Relaxed crystal structures

Cr4Ni15Ga (P4/mmm), relaxed in r2SCAN:
{"group": "P4/mmm", "cell": {"a": 3.527, "c": 17.663}, "sites": [["Cr", "2g", 0, 0, 0.2], ["Cr", "2g", 0, 0, 0.4003], ["Ni", "1c", 0.5, 0.5, 0], ["Ni", "2e", 0, 0.5, 0.5], ["Ni", "2h", 0.5, 0.5, 0.1996], ["Ni", "2h", 0.5, 0.5, 0.4], ["Ni", "4i", 0, 0.5, 0.1006], ["Ni", "4i", 0, 0.5, 0.2996], ["Ga", "1a", 0, 0, 0]]}

Cr4Ni15Ga (I4/m), relaxed in r2SCAN:
{"group": "I4/m", "cell": {"a": 7.859, "c": 7.099}, "sites": [["Ga", "2a", 0, 0, 0], ["Cr", "8h", 0.4007, 0.7998, 0], ["Ni", "2b", 0, 0, 0.5], ["Ni", "8h", 0.3013, 0.101, 0], ["Ni", "4d", 0, 0.5, 0.25], ["Ni", "16i", 0.2009, 0.8998, 0.2509]]}

CoNi8Sn2S2 (I-4m2), relaxed in r2SCAN:
{"group": "I-4m2", "cell": {"a": 3.679, "c": 25.001}, "sites": [["Co", "2a", 0, 0, 0], ["Ni", "4e", 0, 0, 0.1022], ["Ni", "4e", 0, 0, 0.25], ["Ni", "4e", 0, 0, 0.3999], ["Ni", "4f", 0, 0.5, 0.1779], ["Sn", "4f", 0, 0.5, 0.6754], ["S", "4f", 0, 0.5, 0.0513]]}

Fe4Ni15As (P4/mmm), relaxed in r2SCAN:
{"group": "P4/mmm", "cell": {"a": 3.522, "c": 17.649}, "sites": [["Fe", "2g", 0, 0, 0.2027], ["Fe", "2g", 0, 0, 0.4007], ["Ni", "1c", 0.5, 0.5, 0], ["Ni", "2e", 0, 0.5, 0.5], ["Ni", "2h", 0.5, 0.5, 0.2015], ["Ni", "2h", 0.5, 0.5, 0.4006], ["Ni", "4i", 0, 0.5, 0.1032], ["Ni", "4i", 0, 0.5, 0.3014], ["As", "1a", 0, 0, 0]]}

Fe4Ni15As (C2/m), relaxed in r2SCAN:
{"group": "C2/m", "cell": {"a": 14.953, "b": 4.982, "c": 6.107, "beta": 105.81}, "sites": [["As", "2a", 0, 0, 0], ["Fe", "4i", 0.2018, 0, 0.798], ["Fe", "4i", 0.399, 0, 0.5938], ["Ni", "4i", 0.1007, 0, 0.403], ["Ni", "4i", 0.2998, 0, 0.1993], ["Ni", "2b", 0, 0.5, 0], ["Ni", "8j", 0.151, 0.2517, 0.1003], ["Ni", "8j", 0.0505, 0.2516, 0.6982], ["Ni", "4f", 0.25, 0.25, 0.5]]}
